Relaxed point defects in ZrBr2I (C2)

Each is one defect in a periodic cell, named by the atoms that it adds and removes. Nearby atoms may have rearranged, and its site needn't be the most stable one. Unless it was free, the lattice is the bulk crystal's, which may come from another functional.

One interstitial H atom (Br24HI12Zr12, charge +1), loosely relaxed in r2SCAN+rVV10:
49
Lattice="0 -11.352 0 10.2588 -5.676 0.2006 -4.2904 0 13.4211" pbc="T T T"
Zr 6.783 -12.955 0.16
Zr 6.818 -9.812 0.151
Zr 10.178 -15.437 0.262
Zr 10.181 -7.29 0.257
H 9.311 -5.697 0.766
Br 4.575 -9.401 1.532
Br 1.143 -3.719 1.47
Br 7.946 -15.033 1.643
Br 1.327 -11.375 1.715
I 1.077 -7.602 1.757
Br 4.446 -5.72 1.847
I 4.522 -13.319 1.863
Br 7.913 -11.397 1.953
I 7.929 -7.689 1.964
Br 3.602 -11.363 5.033
Br 0.187 -5.672 4.969
I 0.159 -1.89 5.041
I 3.57 -7.585 5.099
Br 6.997 -5.674 5.112
I 6.991 -13.245 5.185
Br 0.073 -9.368 5.284
Br 6.925 -9.375 5.426
Br 3.496 -3.693 5.365
Zr -2.139 -9.771 6.706
Zr 4.706 -9.784 6.837
Zr 1.269 -7.276 6.773
Zr 1.282 -4.09 6.782
Zr 4.682 -12.945 6.852
Zr 8.104 -7.264 6.907
Br 2.463 -9.38 8.227
Br -0.956 -3.694 8.165
Br 5.885 -15.044 8.305
I 2.39 -13.265 8.54
Br -1.075 -11.36 8.527
I -1.018 -7.581 8.455
I 5.812 -7.598 8.576
Br 2.375 -5.69 8.576
Br 5.783 -11.361 8.661
Br -1.96 -5.704 11.671
Br 5.062 -5.674 11.671
Br 1.407 -11.383 11.762
I 1.419 -7.594 11.832
I -2.044 -1.932 11.785
I 4.823 -13.278 11.916
Br -2.132 -9.366 12.019
Br 1.322 -3.716 12.079
Br 4.76 -9.372 12.162
Zr -0.908 -7.34 13.463
Zr -0.902 -4.084 13.479

One interstitial H atom (Br24HI12Zr12, charge -1), loosely relaxed in r2SCAN+rVV10:
49
Lattice="0 -11.352 0 10.2588 -5.676 0.2006 -4.2904 0 13.4211" pbc="T T T"
Zr 0.004 -9.778 0.006
Zr 6.832 -12.917 0.14
Zr 6.852 -9.775 0.141
Zr 3.409 -7.238 0.067
Zr 3.418 -4.09 0.074
Zr 10.255 -7.233 0.203
Br 4.613 -9.359 1.535
Br 1.194 -3.682 1.479
Br 8.028 -15.041 1.604
I 4.549 -13.248 1.836
Br 1.102 -11.345 1.819
I 1.135 -7.574 1.769
I 7.972 -7.579 1.894
Br 4.535 -5.668 1.869
Br 7.943 -11.351 1.953
Br 3.6 -11.338 5.041
Br 0.154 -5.656 4.954
Br 7.046 -5.65 4.97
I 3.584 -7.549 5.137
I 0.15 -1.856 5.075
I 6.987 -13.254 5.189
Br 0.079 -9.353 5.315
Br 3.474 -3.684 5.365
Br 6.917 -9.328 5.459
Zr 1.247 -7.243 6.764
Zr 1.24 -4.084 6.776
Zr 4.685 -12.931 6.859
Zr 4.706 -9.792 6.881
Zr 8.062 -15.509 6.965
Zr 8.055 -7.142 6.979
H 7.126 -5.661 7.624
Br 2.454 -9.363 8.241
Br -0.986 -3.67 8.176
Br 5.803 -14.983 8.38
I 2.392 -13.248 8.537
I -1.032 -7.577 8.471
Br -0.86 -11.336 8.568
Br 2.352 -5.665 8.578
Br 5.82 -11.377 8.662
I 5.773 -7.689 8.715
Br 1.452 -11.336 11.748
Br -1.976 -5.654 11.68
I 1.421 -7.56 11.818
Br 4.847 -5.66 11.821
I -1.989 -1.867 11.756
I 4.837 -13.237 11.889
Br -2.074 -9.35 11.996
Br 4.774 -9.361 12.141
Br 1.34 -3.674 12.065

One interstitial H atom (Br24HI12Zr12, atomic moments summing to 0.7 μB), loosely relaxed in r2SCAN+rVV10:
49
Lattice="0 -11.352 0 10.2588 -5.676 0.2006 -4.2904 0 13.4211" pbc="T T T"
Zr 0.008 -9.772 0.011
Zr 6.828 -12.919 0.144
Zr 6.848 -9.775 0.14
Zr 3.411 -7.239 0.073
Zr 3.426 -4.094 0.079
Zr 10.253 -7.242 0.209
Br 4.614 -9.36 1.534
Br 1.195 -3.686 1.474
Br 8.033 -15.035 1.604
I 4.548 -13.253 1.84
Br 1.096 -11.347 1.823
I 1.133 -7.572 1.769
I 7.968 -7.585 1.887
Br 4.53 -5.67 1.881
Br 7.938 -11.348 1.955
Br 3.597 -11.328 5.036
Br 0.154 -5.661 4.953
Br 7.12 -5.639 4.964
I 3.58 -7.549 5.14
I 0.135 -1.884 5.082
I 6.99 -13.24 5.211
Br 0.055 -9.346 5.321
Br 3.474 -3.674 5.368
Br 6.914 -9.33 5.467
Zr 1.244 -7.244 6.765
Zr 1.252 -4.099 6.773
Zr 4.655 -12.912 6.867
Zr 4.682 -9.781 6.884
Zr 8.06 -15.451 6.965
Zr 8.056 -7.207 6.962
H 7.177 -5.668 7.569
Br -0.993 -3.674 8.179
Br 2.448 -9.345 8.252
Br 5.819 -14.989 8.356
Br -0.842 -11.334 8.497
I -1.067 -7.569 8.47
I 2.397 -13.287 8.555
Br 2.329 -5.673 8.597
Br 5.785 -11.363 8.674
I 5.794 -7.66 8.692
Br -1.972 -5.656 11.684
Br 1.447 -11.341 11.752
I 1.424 -7.564 11.819
Br 4.859 -5.661 11.828
I -1.986 -1.871 11.766
I 4.842 -13.236 11.895
Br -2.074 -9.349 12.003
Br 4.771 -9.359 12.143
Br 1.344 -3.675 12.073
